Monoclinic ScSbO4 from first principles

This crystal was built from YBiO4 (P2/c; itself a constructed crystal) by replacing Y by Sc, then replacing Bi by Sb.

Method
The geometry is from r2SCAN (our DFT code, 500 eV cutoff) under symmetry constraints. Single-point runs followed with the hybrid HSE06 (our DFT code). Values from PBEsol (our DFT code) follow a separate relaxation.

Computing times, on virtual CPUs of a shared AMD EPYC server
Method | k-points | One run
r2SCAN (our DFT code) | 6×5×5 | 50 s on 1 CPU
PBEsol (our DFT code) | 6×5×5 | 36 s on 1 CPU
TPSS (VASP) | 6×5×5 | not given
HSE06 (our DFT code) | 3×3×3 | 41 s on 1 CPU
r2SCAN0 (our DFT code) | 3×3×3 | 63 s on 1 CPU
HSE06+BSE (VASP) | 5×4×5 | not given
One run is the wall time to compute the 12-atom cell from scratch, at fixed geometry with those k-points, plus any analysis of its bands, orbitals and charges, which differs between methods. The time of a method with +BSE in its name includes its semilocal bands and screening, but not the run whose gap it borrows.

Spin-orbit coupling is left out of the properties listed below, though the crystal holds Sb.

Structure
data_ScSbO4
_symmetry_space_group_name_H-M 'P2/c'
_symmetry_Int_Tables_number 13
_cell_length_a 4.782
_cell_length_b 5.658
_cell_length_c 5.177
_cell_angle_alpha 90
_cell_angle_beta 92.65
_cell_angle_gamma 90
loop_
_atom_site_label
_atom_site_fract_x
_atom_site_fract_y
_atom_site_fract_z
O1 0.236 0.1158 0.0931
O2 0.2802 0.6046 0.0658
Sc1 0 0.1634 0.75
Sb1 0.5 0.3373 0.25

Sc has 6 O at 2.08 to 2.13 Å; Sb has 6 O at 1.93 to 2.05 Å.

Properties
Band gap (eV): r2SCAN gives 3.66, HSE06 gives 4.76, PBEsol gives 2.87
Formation energy (eV/atom): r2SCAN gives −2.564, PBEsol gives −2.395
Volume per atom (Å³): r2SCAN gives 11.66, PBEsol gives 11.65
Mean static permittivity: r2SCAN gives 14.3, PBEsol gives 15.8
Bulk modulus (GPa): PBEsol gives 172
Harmonic-mean electron mass (m_e): r2SCAN gives 0.533, PBEsol gives 0.493

In r2SCAN the valence edge is mainly O p; the conduction edge is mainly Sb s, O p and O s. Excitons were added by the Bethe-Salpeter equation (HSE06+BSE, in VASP), on PBEsol bands moved rigidly to the gap of HSE06. The equation's k-mesh and limited bands can put its refractive index 5% off, or 10% near the absorption edge. HSE06's gap is often 1 to 3 eV too narrow in a wide-gap crystal, and about 1 eV in a thin film, which puts the excitons too low by as much, and an index up to 15% too high. In HSE06+BSE, the mean refractive index at 589 nm is 2.13.

Stability
At 0 K, r2SCAN finds no imaginary vibration at the zone centre.